Relaxed structures: AlNb on amorphous ZrO2

The learned potential PET-MAD made the oxide and the electrode by melting and quenching. DFT then relaxed the atoms toward forces of 0.1 eV/Å.

A periodic stack of oxide and electrode (Al35Nb35O84Zr42), relaxed in r2SCAN:
196
Lattice="10.5 0 0 0 10.5 0 0 0 26.4257" pbc="T T T"
O 8.52 0.7 0.101
O 6.583 5.295 0.235
Zr 0.948 5.801 0.202
Zr 3.56 9.24 0.232
Zr 3.134 2.326 0.398
O 7.766 7.628 0.906
Zr 9.13 9.203 0.87
O 0.109 7.61 0.995
Zr 9.867 2.256 1.083
Zr 6.523 1.048 1.155
O 0.217 4.147 1.19
O 5.005 2.687 1.39
O 4.863 7.942 1.356
O 3.289 0.378 1.579
O 7.765 2.776 1.556
O 0.03 0.168 1.782
O 4.607 5.391 1.93
O 7.401 9.874 1.939
Zr 6.54 4.395 2.041
O 1.857 5.894 2.098
O 2.391 8.613 2.233
O 2.365 2.652 2.304
Zr 6.772 8.068 2.678
Zr 1.78 0.036 2.87
Zr 3.629 6.954 2.877
O 7.333 6.04 3.019
Zr 0.552 7.464 2.977
O 10.19 2.565 3.147
O 5.707 0.957 3.15
Zr 1.139 4.134 3.24
O 9.084 8.168 3.23
Zr 4.159 2.461 3.493
O 10.245 5.691 3.637
O 5.788 3.806 3.886
O 5.153 7.594 3.971
O 8.401 0.753 4.252
O 3.015 4.09 4.301
O 2.135 6.899 4.33
O 0.784 9.208 4.277
O 2.806 0.961 4.373
Zr 8.55 6.14 4.697
O 7.206 8.943 4.754
Zr 6.469 0.622 4.982
Zr 9.325 9.564 5.016
Zr 9.456 2.451 5.081
O 8.373 4.241 5.14
O 0.682 3.631 5.27
O 4.875 2.061 5.457
O 6.756 6.14 5.833
O 5.005 9.91 5.789
Zr 6.176 4.096 5.913
O 9.697 7.463 5.892
O 10.211 0.77 5.993
O 7.382 2.221 6.09
Zr 1.736 7.756 6.144
Zr 5.668 7.925 6.077
Zr 2.499 4.125 6.293
O 3.776 7.399 6.281
Zr 3.489 0.649 6.372
O 4.429 4.695 6.679
O 2.212 9.624 6.745
O 2.527 2.318 7.197
O 1.829 5.836 7.184
Al 9.634 8.032 7.678
Nb 9.774 0.304 7.918
Al 7.589 1.985 7.861
Nb 3.746 6.633 8.228
Al 7.199 9.803 8.481
Al 1.792 1.714 8.772
Nb 1.571 9.275 8.761
Al 5.178 1.29 9.013
Al 4.507 9.102 9.039
Nb 1.183 6.504 9.091
Al 9.987 2.975 9.198
Al 6.633 3.889 9.361
Al 6.366 7.157 9.392
Al 4.014 4.672 10.191
Nb 9.017 8.66 10.169
Nb 9.042 5.652 10.365
Nb 7.936 1.381 10.485
Al 0.149 0.556 10.623
Nb 3.084 0.186 10.869
Nb 3.82 7.4 11.111
Nb 5.948 10.132 11.102
Nb 2.122 2.785 11.357
Nb 5.126 2.47 11.528
Nb 0.983 8.421 11.459
Al 1.244 5.368 11.586
Nb 9.786 3.095 12.019
Nb 6.663 4.874 11.95
Al 6.96 7.661 11.952
Nb 8.765 10.035 12.547
Al 3.828 4.566 12.846
Nb 9.624 6.72 12.757
Nb 1.316 0.84 13.102
Nb 7.158 1.857 13.256
Al 3.232 9.256 13.341
Al 1.991 6.899 13.532
Al 5.967 9.648 13.69
Nb 3.82 1.732 13.9
Nb 4.838 6.971 13.901
Nb 1.299 4.207 14.208
Nb 8.895 4.389 14.242
Al 9.57 1.476 14.332
Nb 6.184 4.258 14.597
Nb 7.611 7.349 14.587
Nb 0.167 9.118 14.563
Al 7.794 10.251 15.391
Al 10.371 6.58 15.468
Al 2.45 10.336 15.571
Al 5.818 1.627 15.719
Nb 3.772 4.403 15.679
Nb 1.042 2.055 15.981
Nb 2.829 7.596 15.961
Nb 5.037 9.501 16.205
Nb 8.229 2.528 16.371
Al 5.666 6.811 16.611
Al 10.197 4.172 16.715
Al 7.958 5.4 16.721
Al 9.898 0.04 16.851
Al 3.486 1.91 16.907
Nb 8.461 8.102 17.023
Al 1.727 5.406 17.079
Al 5.89 3.626 17.446
Nb 0.637 8.046 17.868
Al 4.027 5.546 18.215
Nb 1.788 10.454 18.33
Nb 7.273 1.105 18.402
Al 10.052 2.054 18.426
Al 3.63 8.199 18.526
Al 4.522 0.227 18.558
Al 6.526 8.946 18.558
O 6.053 2.927 19.104
Al 9.086 9.698 19.176
Zr 10.19 5.396 19.366
O 0.393 7.206 19.807
O 10.252 3.081 19.938
O 4.513 4.992 19.881
Zr 6.413 6.396 19.886
O 8.184 5.306 20.022
O 5.101 0.73 20.253
O 6.549 8.458 20.342
O 1.627 5.083 20.375
O 1.452 0.105 20.475
O 7.733 1.588 20.561
O 2.943 2.145 20.752
Zr 4.848 2.997 20.774
Zr 0.706 8.793 20.924
Zr 8.328 3.473 21.08
O 9.157 9.435 21.09
Zr 3.357 0.013 21.225
Zr 3.314 6.236 21.198
Zr 6.866 10.35 21.197
Zr 1.395 3.353 21.342
O 5.25 6.703 21.618
O 6.418 4.134 21.661
O 2.627 8.394 21.729
O 9.958 4.511 21.976
O 3.308 4.268 22.087
O 5.163 9.802 22.471
O 5.24 2.078 22.632
O 0.297 8.112 22.943
O 2.777 0.522 23.084
O 8.302 2.85 23.082
O 7.59 0.045 23.175
O 3.406 6.541 23.343
Zr 5.304 7.856 23.317
Zr 9.009 9.024 23.334
O 1.173 3.053 23.412
O 7.407 7.778 23.361
Zr 6.297 3.695 23.691
O 10.071 0.352 23.915
Zr 2.85 4.389 24.101
Zr 9.727 4.433 24.059
O 7.737 5.121 24.074
Zr 2.043 7.926 24.114
Zr 4.703 0.719 24.239
O 1.166 5.609 24.448
O 3.919 8.973 24.482
Zr 1.426 0.942 24.551
Zr 8.375 1.397 24.558
O 4.875 4.782 24.577
O 3.526 2.55 24.7
O 6.427 2.038 24.98
O 5.693 7.236 25.207
O 8.915 8.634 25.325
O 1.456 9.42 25.3
O 9.458 2.929 25.411
Zr 7.73 6.768 25.465
O 3.204 0.555 25.657
O 9.553 5.796 25.662
O 2.784 7.187 26.076
O 5.473 10.449 26.213
O 1.145 1.9 26.337
O 2.842 4.516 26.269
Zr 4.593 5.923 26.362

A periodic stack of oxide and electrode (Al35Nb35O84Zr42), relaxed in r2SCAN:
196
Lattice="10.5 0 0 0 10.5 0 0 0 26.4959" pbc="T T T"
O 3.061 9.376 0.077
Zr 7.014 0.832 0.182
Zr 1.849 3.512 0.489
Zr 6.867 6.017 0.746
Zr 9.061 3.354 0.957
O 3.127 6.917 1.059
Zr 9.088 8.81 1.097
O 2.492 1.59 1.212
O 0.228 4.779 1.232
O 0.188 2.332 1.396
O 5.198 1.145 1.496
O 0.093 7.273 1.657
Zr 1.951 8.61 1.656
O 8.011 0.015 1.784
O 0.294 9.843 1.802
O 3.219 4.01 1.98
O 8.334 5.014 1.98
O 7.509 2.602 2.174
O 7.745 7.682 2.153
O 5.703 5.337 2.322
Zr 0.77 1 2.843
Zr 3.884 2.138 2.816
O 2.865 10.207 2.779
Zr 3.67 5.971 2.885
Zr 10.119 5.801 3.103
O 5.113 7.593 3.391
Zr 6.937 4.176 3.503
O 1.589 5.353 3.469
O 2.578 7.778 3.502
Zr 7.748 0.708 3.648
O 9.583 1.603 3.795
O 2.074 2.248 3.882
O 5.037 3.38 3.906
Zr 7.118 7.89 4.123
Zr 4.188 9.321 4.075
O 8.697 9.373 4.05
O 6.209 9.873 4.123
O 7.955 5.91 4.339
O 10.06 4.281 4.541
O 10.449 7.24 4.601
O 4.209 1.003 4.752
O 7.24 2.457 4.827
O 0.767 10.388 4.799
Zr 1.703 4.081 5.132
O 3.408 5.699 5.074
Zr 1.955 7.309 5.561
O 2.986 9.278 5.658
Zr 2.28 0.85 5.759
Zr 9.285 2.621 5.79
Zr 9.758 9.415 5.804
Zr 5.322 2.436 5.949
O 5.78 7.552 5.906
O 0.737 2.421 6.069
O 8.262 7.884 6.144
O 8.694 0.615 6.178
Zr 9.516 6.117 6.194
O 3.194 2.942 6.332
O 5.859 4.379 6.258
O 1.016 5.511 6.37
O 8.535 4.392 6.614
Zr 4.746 6.101 6.802
O 0.39 8.018 6.922
O 3.076 7.196 7.294
Al 6.893 7.867 7.37
Al 7.083 4.442 7.673
Nb 8.16 0.928 8.15
Al 3.1 2.599 8.184
Al 1.552 0.363 8.596
Al 5.781 10.067 8.552
Al 0.196 8.127 8.736
Al 5.679 2.238 8.794
Nb 3.708 8.279 8.933
Al 9.829 2.797 9.294
Al 9.047 5.918 9.327
Nb 6.063 6.382 9.564
Al 4.076 4.389 9.97
Nb 7.654 8.54 9.956
Nb 9.816 10.349 10.097
Al 3.674 0.57 10.15
Nb 7.358 3.775 10.251
Al 1.55 5.799 10.322
Al 7.087 0.619 10.633
Nb 1.675 2.367 10.749
Nb 1.99 8.978 10.839
Nb 3.807 6.907 11.434
Al 10.071 7.641 11.389
Nb 5.241 9.445 11.515
Nb 5.233 2.347 11.611
Al 7.838 6.219 11.592
Nb 9.042 1.906 11.827
Nb 10.109 4.541 11.763
Al 5.467 5.051 12.106
Al 0.718 0.326 12.484
Nb 2.783 4.114 12.562
Al 8.368 9.331 12.599
Al 1.441 6.511 12.937
Al 7.682 3.852 12.956
Nb 6.088 7.714 13.148
Nb 3.446 1.08 13.166
Al 3.251 8.654 13.413
Nb 6.807 1.085 13.516
Al 0.38 2.817 13.776
Nb 9.166 6.414 13.986
Al 5.15 3.348 14.156
Nb 0.445 8.661 14.34
Nb 9.287 0.601 14.52
Nb 3.796 5.904 14.475
Al 6.57 5.649 14.648
Al 5.255 9.813 14.775
Al 1.492 0.637 15.052
Al 2.64 3.06 15.294
Nb 0.761 5.136 15.294
Nb 7.843 8.612 15.352
Nb 8.146 3.454 15.49
Nb 2.971 9.124 16.12
Nb 5.02 1.713 16.274
Nb 5.266 7.429 16.369
Nb 10.449 2.304 16.637
Al 7.6 0.8 16.674
Al 5.481 4.481 16.816
Nb 10.46 7.447 16.84
Nb 7.954 5.893 16.884
Nb 10.245 9.975 16.912
Al 2.618 6.459 17.022
Nb 2.334 1.136 17.628
Nb 5.194 9.983 17.605
Al 10.224 4.805 17.787
Nb 2.495 3.87 17.968
Nb 7.817 3.309 18.129
Al 7.674 8.652 18.077
Al 1.894 8.797 18.444
Al 4.814 1.987 18.879
Al 0.104 0.978 19.242
O 0.725 4.596 19.315
O 4.682 0.19 19.551
O 3.147 4.458 19.886
O 7.99 8.642 19.936
Zr 9.985 8.563 19.933
O 8.256 3.473 20.245
Zr 1.857 6.121 20.259
O 1.959 8.42 20.272
O 5.397 2.803 20.359
Zr 6.221 9.622 20.531
O 10.016 0.017 20.707
Zr 10.212 3.662 20.887
O 10.193 6.706 20.862
Zr 2.882 10.356 20.909
O 5.629 7.763 21.069
O 7.288 0.817 21.188
Zr 3.88 3.643 21.547
O 2.743 1.829 21.591
Zr 6.978 2.905 21.748
O 1.12 4.836 21.94
O 3.368 6.055 21.922
O 4.62 10.141 21.963
O 10.464 2.247 22.379
O 5.719 4.627 22.397
Zr 8.941 0.225 22.499
O 8.914 4.408 22.642
Zr 9.183 6.464 22.619
Zr 5.272 6.698 22.612
O 1.817 10.068 22.611
O 9.59 8.645 22.746
O 5.277 2.314 22.964
O 7.991 1.96 23.322
Zr 1.73 1.553 23.41
O 7.351 6.917 23.38
O 7.203 9.841 23.39
O 3.053 3.677 23.462
Zr 5.393 0.394 23.657
Zr 2.159 5.589 23.658
O 0.114 6.533 23.997
O 5.099 8.242 23.996
Zr 0.683 8.866 24.022
O 10.409 0.313 24.054
O 2.398 7.679 24.164
Zr 9.461 2.995 24.287
O 3.395 0.724 24.398
O 4.172 5.797 24.542
Zr 4.954 3.718 24.703
Zr 7.035 8.372 24.901
O 0.868 2.68 24.977
O 5.72 1.88 25.39
O 9.293 4.522 25.637
Zr 3.88 7.639 25.627
O 1.696 5.246 25.665
O 5.645 10.044 25.676
O 6.326 4.631 25.941
O 8.48 2.08 25.976
O 3.57 3.021 25.96
O 0.345 8.37 25.979
O 8.182 9.705 25.965
Zr 10.455 6.23 26.198
O 8.447 7.105 26.181
Zr 3.894 0.869 26.373
O 5.793 7.468 26.374

A periodic stack of oxide and electrode (Al35Nb35O84Zr42), relaxed in r2SCAN:
196
Lattice="10.5 0 0 0 10.5 0 0 0 26.4657" pbc="T T T"
Zr 4.237 0.177 0.067
O 2.67 1.795 0.243
Zr 7.377 9.17 0.176
Zr 3.737 3.8 0.309
O 9.169 2.887 0.433
O 5.446 5.053 0.38
Zr 7.251 1.866 0.505
O 1.463 7.806 0.484
O 5.168 2.126 0.661
O 9.536 8.647 0.887
O 0.587 0.462 1.005
O 7.918 5.37 1.176
O 2.701 5.493 1.168
O 8.289 0.283 1.272
O 5.835 10.294 1.34
O 0.028 5.444 1.513
O 3.131 9.864 1.547
O 0.92 2.992 1.844
Zr 6.023 6.217 1.949
O 4.592 7.683 1.941
O 7.283 7.861 1.922
Zr 9.204 6.922 2.095
Zr 2.62 7.806 2.15
Zr 2.138 1.29 2.366
O 7.178 2.909 2.387
O 3.529 3.253 2.43
Zr 9.23 3.687 2.398
Zr 9.725 10.184 2.586
Zr 1.849 4.566 2.943
Zr 4.998 9.563 3.089
O 9.601 1.766 3.272
Zr 5.348 2.321 3.287
O 10.101 8.144 3.382
O 1.153 10.31 3.412
O 3.859 0.803 3.472
O 8.588 5.468 3.509
O 1.841 6.554 3.505
O 5.625 5.744 3.775
O 6.258 0.569 3.938
O 3.29 8.792 4.038
O 0.034 4.079 4.11
O 8.777 10.011 4.401
O 1.875 2.004 4.501
O 5.971 8.557 4.594
O 2.71 4.576 4.805
O 5.087 2.951 5.087
Zr 10.356 2.131 5.153
Zr 2.303 10.33 5.19
Zr 9.08 5.2 5.456
Zr 6.115 6.694 5.507
O 8.253 7.236 5.457
Zr 9.847 8.497 5.489
Zr 7.104 9.999 5.511
Zr 2.367 6.504 5.602
O 8.652 3.134 5.793
O 1.48 8.443 5.895
O 0.413 0.295 5.993
O 7.101 5.085 6.144
O 0.296 6.181 6.086
Zr 3.039 3.148 6.226
O 4.266 6.432 6.355
O 6.636 1.086 6.614
Zr 6.563 3.147 6.636
O 3.17 1.042 6.674
O 0.859 3.151 6.819
O 8.692 9.677 6.894
O 4.737 3.885 7.415
Nb 0.594 7.602 7.916
Nb 1.066 4.975 8.049
Al 3.931 5.47 7.953
Nb 0.173 10.262 8.05
Nb 6.449 0.548 8.547
Al 5.861 8.02 8.471
Al 8.403 8.936 8.545
Al 3.35 1.064 8.577
Al 0.53 2.426 8.579
Al 8.931 6.298 9.102
Al 8.176 3.554 9.301
Al 2.288 9.038 9.278
Nb 5.435 2.849 9.422
Nb 6.227 5.539 9.997
Nb 2.73 3.735 10.085
Al 4.619 9.593 10.164
Nb 8.953 0.797 10.276
Al 1.105 6.404 10.34
Nb 3.852 6.931 10.309
Al 10.226 8.765 10.414
Nb 1.235 0.835 10.624
Nb 0.015 3.793 10.871
Nb 7.114 8.476 11.052
Al 6.247 0.85 11.217
Al 3.725 1.346 11.552
Al 8.3 5.843 11.727
Al 2.363 8.998 11.855
Nb 7.642 3.073 11.961
Al 4.908 4.013 12.049
Al 2.656 5.507 12.32
Al 5.365 6.675 12.595
Al 10.097 1.694 12.699
Al 0.288 6.826 12.871
Nb 4.967 9.51 12.94
Nb 2.123 3.033 12.959
Nb 10.316 9.429 13.03
Nb 7.779 0.061 13.109
Nb 9.748 4.365 13.521
Nb 8.039 7.825 13.673
Nb 2.05 0.49 13.788
Nb 5.39 1.9 13.771
Nb 2.926 7.537 14.068
Nb 6.972 4.867 14.168
Al 8.171 2.327 14.59
Nb 4.261 4.94 14.756
Al 1.445 5.051 15.009
Nb 5.653 7.902 14.968
Nb 0.467 2.329 15.285
Nb 9.504 10.341 15.461
Al 3.273 2.408 15.631
Nb 9.92 7.001 15.584
Al 3.873 10.065 15.606
Nb 6.646 0.168 15.736
Al 1.386 8.942 15.725
Nb 6.064 2.996 16.187
Nb 9.293 4.363 16.271
Nb 6.643 6.013 16.659
Al 3.927 6.91 16.673
Al 7.926 8.438 16.661
Nb 1.562 0.746 17.149
Al 8.649 1.829 17.102
Al 1.388 3.636 17.5
Nb 1.448 6.434 17.465
Al 4.176 4.29 17.631
Al 5.491 8.799 17.64
Al 4.593 1.174 17.877
Al 10.44 8.881 17.911
Nb 2.789 9.163 18.226
Al 7.442 4.01 18.312
Al 9.155 6.282 18.297
O 4.234 4.514 19.477
Zr 4.1 6.615 19.521
O 2.109 6.452 19.572
O 9.701 8.964 19.631
O 4.881 1.446 19.78
O 6.982 3.818 20.013
O 2.681 9.706 20.179
O 6.732 9.458 20.27
Zr 4.774 9.868 20.381
O 0.647 1.266 20.683
Zr 5.102 3.209 20.729
Zr 0.483 6.065 20.718
Zr 8.146 8.266 20.831
Zr 0.752 9.768 20.779
O 9.681 4.279 20.926
O 6.789 6.492 20.987
O 4.586 7.826 21.057
Zr 7.894 4.891 21.572
Zr 0.274 2.808 21.802
O 1.504 4.566 21.811
O 1.273 7.69 21.764
O 9.243 6.678 22.097
O 4.259 5.199 22.208
O 9.265 9.607 22.164
O 4.025 2.502 22.436
O 6.446 3.558 22.356
O 4.194 10.244 22.375
Zr 5.502 6.715 22.595
O 1.504 10.01 22.732
O 9.244 2.252 22.91
O 6.741 0.791 22.953
O 7.025 8.35 23.021
Zr 2.792 0.849 23.41
O 1.607 2.515 23.441
Zr 2.824 4.31 23.375
Zr 2.208 8.116 23.482
Zr 8.695 0.452 23.574
O 7.251 5.719 23.592
O 4.292 7.925 23.663
Zr 5.609 9.673 23.764
Zr 5.777 2.471 23.867
Zr 8.816 7.388 24.018
O 2.294 6.096 24.305
O 4.511 0.915 24.593
O 0.429 7.806 24.583
O 4.25 3.683 24.787
O 10.401 0.839 24.995
O 8.908 9.268 24.958
O 2.421 9.819 25.05
O 9.535 5.699 25.22
O 7.039 3.235 25.274
O 7.17 0.531 25.38
O 1.623 4.011 25.717
Zr 7.511 5.178 25.69
O 7.433 7.271 25.672
O 5.415 9.146 25.689
Zr 0.365 9.488 25.901
Zr 1.003 5.991 25.993
Zr 0.569 2.294 26.273

A periodic stack of oxide and electrode (Al35Nb35O84Zr42), relaxed in r2SCAN:
196
Lattice="10.5 0 0 0 10.5 0 0 0 25.828" pbc="T T T"
Zr 7.08 8.988 0.046
Zr 7.467 5.541 0.123
Zr 6.521 2.063 0.245
O 8.361 3.36 0.223
O 7.934 0.31 0.294
Zr 3.838 6.733 0.267
Zr 3.788 10.261 0.454
O 2.038 6.185 0.784
O 10.171 1.66 1.121
O 7.991 7.522 1.221
O 0.059 4.215 1.322
O 3.286 8.506 1.387
O 4.873 1.413 1.529
O 10.248 9.453 1.499
O 2.416 0.765 1.637
O 5.609 9.356 1.752
O 10.482 6.864 1.941
O 2.722 3.938 1.967
O 7.606 4.925 2.087
O 4.894 6.45 2.069
O 7.244 2.037 2.224
Zr 8.954 3.204 2.304
Zr 0.608 0.54 2.645
Zr 1.35 5.281 2.564
Zr 3.472 2.382 2.823
Zr 9.083 8.07 2.888
Zr 6.288 0.363 3.079
Zr 4.23 8.129 3.216
O 8.067 9.81 3.335
Zr 6.139 5.406 3.404
O 2.415 6.92 3.617
O 9.764 1.765 3.674
O 4.912 3.832 3.794
O 10.077 4.335 3.793
O 1.851 1.766 3.966
O 7.516 6.969 4.072
O 4.702 1.268 4.214
O 0.057 9.624 4.168
O 2.913 9.339 4.4
O 5.548 9.251 4.389
O 10.093 7.097 4.509
O 2.17 4.357 4.615
O 7.378 4.242 4.656
O 7.234 1.255 4.795
O 4.936 6.606 4.852
Zr 1.369 8.077 4.903
Zr 8.878 0.216 5.111
Zr 0.626 3.007 5.151
Zr 8.921 5.535 5.192
Zr 5.969 2.791 5.406
Zr 3.441 5.345 5.792
Zr 4.07 10.446 5.844
Zr 6.471 7.87 5.948
O 10.262 1.328 6.083
O 10.439 4.83 6.317
O 1.914 6.759 6.32
O 8.018 9.268 6.334
O 4.718 4.001 6.524
O 7.732 6.373 6.612
O 5.271 1.332 6.693
O 4.91 8.904 6.763
Al 0.823 5.886 7.532
Al 7.909 2.767 7.792
Nb 10.434 1.393 8.074
Al 1.964 3.216 8.15
Al 8.286 9.412 8.206
Al 2.581 0.528 8.516
Nb 7.623 5.695 8.499
Nb 5.356 1.377 8.71
Nb 4.92 3.95 8.673
Nb 4.908 9.304 8.788
Al 4.838 6.547 8.864
Nb 9.858 4.062 9.293
Al 2.359 8.194 9.302
Nb 2.422 5.406 9.686
Nb 10.114 7.133 9.796
Nb 8.49 1.005 10.073
Al 7.29 3.463 10.074
Nb 7.112 7.769 10.08
Al 0.555 9.973 10.129
Nb 0.951 2.268 10.607
Nb 3.28 3.002 10.987
Al 6.157 10.139 11.027
Al 8.345 5.638 11.147
Nb 3.36 10.358 11.064
Nb 5.519 5.153 11.309
Nb 4.372 7.794 11.266
Al 8.961 9.093 11.543
Nb 5.622 2.28 11.684
Al 0.434 5.122 11.688
Nb 1.404 7.867 11.873
Nb 8.924 3.157 12.302
Al 2.949 5.56 12.317
Nb 0.068 0.507 12.762
Al 7.763 0.656 12.843
Nb 6.505 8.32 13.224
Al 2.785 1.28 13.332
Nb 9.507 7.161 13.31
Al 7.163 5.486 13.475
Al 3.446 8.934 13.52
Al 5.216 0.414 13.669
Nb 1.109 3.358 13.784
Al 4.098 3.748 13.765
Nb 6.767 2.847 14.152
Nb 4.597 6.518 14.38
Al 1.024 8.895 14.499
Nb 1.364 5.942 14.583
Al 8.922 9.504 14.669
Nb 9.276 1.848 14.856
Nb 9.282 4.781 15.113
Nb 7.388 7.148 15.54
Nb 1.196 1.151 15.722
Nb 6.971 0.419 15.801
Al 5.38 8.761 15.773
Al 4.804 2.144 15.961
Nb 6.146 4.58 15.982
Nb 3.308 10.276 15.972
Al 9.937 7.454 16.123
Nb 2.948 4.674 16.407
Al 2.779 7.552 16.417
Al 9.413 0.623 17.277
Nb 0.254 3.369 17.274
Al 5.185 6.57 17.283
Nb 7.593 2.686 17.362
Al 0.986 9.398 17.411
Al 7.895 8.887 17.468
Al 8.398 5.39 17.64
Al 0.879 6.015 17.658
Al 5.27 0.09 17.789
Al 2.882 1.805 17.793
Al 4.725 3.836 18.15
O 5.404 7.07 18.988
O 0.753 9.585 19.264
O 7.165 2.313 19.444
O 0.726 2.947 19.364
O 8.019 5.96 19.401
O 0.582 6.627 19.434
Zr 7.66 0.323 19.621
O 2.769 1.192 19.57
O 5.578 10.247 19.557
O 3.073 8.28 19.811
O 4.889 4.336 19.949
Zr 0.658 1.039 20.137
Zr 7.025 4.162 20.054
Zr 0.194 4.695 20.183
Zr 3.845 6.416 20.169
Zr 7.107 7.522 20.18
Zr 3.284 2.989 20.65
Zr 3.792 10.074 20.566
O 2.345 4.902 20.685
Zr 1.07 8.173 20.663
O 8.271 9.107 20.689
O 9.328 1.15 20.905
O 8.881 4.121 21.149
O 5.462 6.708 21.471
O 1.95 9.999 21.613
O 1.568 2.29 21.741
O 4.161 1.372 21.807
O 6.996 0.511 21.924
O 6.547 3.46 21.974
O 2.666 7.231 21.998
O 0.306 5.628 22.133
O 8.061 7.079 22.11
O 4.577 9.252 22.312
Zr 8.248 2.164 22.422
O 0.078 8.574 22.412
O 3.621 3.849 22.574
Zr 8.636 9.232 22.717
Zr 2.195 5.437 23.006
Zr 8.922 5.456 22.961
Zr 5.424 0.521 23.276
Zr 5.366 7.487 23.392
Zr 2.166 8.886 23.48
O 9.132 0.501 23.569
Zr 2.473 2.112 23.603
O 9.33 3.461 23.594
Zr 5.437 3.939 23.698
O 6.75 8.997 23.727
O 7.021 5.35 23.864
O 6.829 2.081 24.017
O 4.181 5.787 24.106
O 3.095 0.18 24.238
O 1.63 3.959 24.341
O 1.521 6.954 24.272
O 4.408 2.291 24.433
O 0.789 1.569 24.679
O 3.874 8.303 24.683
O 9.05 8.663 24.888
O 9.416 5.861 25.007
O 1.058 9.274 25.134
O 5.574 0.072 25.301
Zr 10.411 3.313 25.346
O 6.032 7.115 25.446
Zr 9.936 0.098 25.474
O 5.882 4.08 25.808
Zr 0.211 7.428 25.818
